Relaxed surfaces of NaHf2N3 (P-3m1)

Miller indices refer to the conventional cell with roughly a = 3.2 Å, c = 8.3 Å. A slab's termination, or an adsorbate's site, needn't be the most stable one. Unless it was free, the lattice is the bulk crystal's, which may come from another functional.

A (0001) slab (8 Hf, 12 N and 4 Na atoms), relaxed in PBEsol:
24
Lattice="3.2236 0 0 0 5.5834 0 0 0 31.5814" pbc="T T F"
Na 0 0.046 7.798
N 1.612 4.682 9.241
N 0 1.835 9.305
Hf 0 3.698 10.192
Hf 1.612 0.948 10.284
N 1.612 2.805 11.635
N 0 5.576 11.665
Hf 1.612 4.654 13.049
Hf 0 1.866 13.068
N 1.612 0.936 14.033
N 0 3.721 14.035
Na 1.612 2.796 15.792
Na 0 5.579 15.789
N 0 1.856 17.548
N 1.612 4.654 17.547
Hf 1.612 0.926 18.513
Hf 0 3.721 18.532
N 1.612 2.799 19.916
N 0 5.57 19.946
Hf 0 1.844 21.298
Hf 1.612 4.677 21.389
N 1.612 0.957 22.276
N 0 3.693 22.34
Na 1.612 2.746 23.783

A (0001) slab (4 Hf, 6 N and 2 Na atoms), relaxed in PBEsol with the first 4 atoms held:
12
Lattice="3.2236 0 0 -1.6118 2.7917 0 0 0 29.8213" pbc="T T F"
N 1.612 0.931 12.271
Na 0 0 14.031
N 0 1.861 15.791
Hf 1.612 0.931 16.766
N 0 1.861 7.61
Hf 1.612 0.931 8.417
N 0 0 9.937
Hf 0 1.861 11.251
N 0 0 18.2
Hf 0 1.861 19.58
N 1.612 0.931 20.586
Na 0 0 22.284
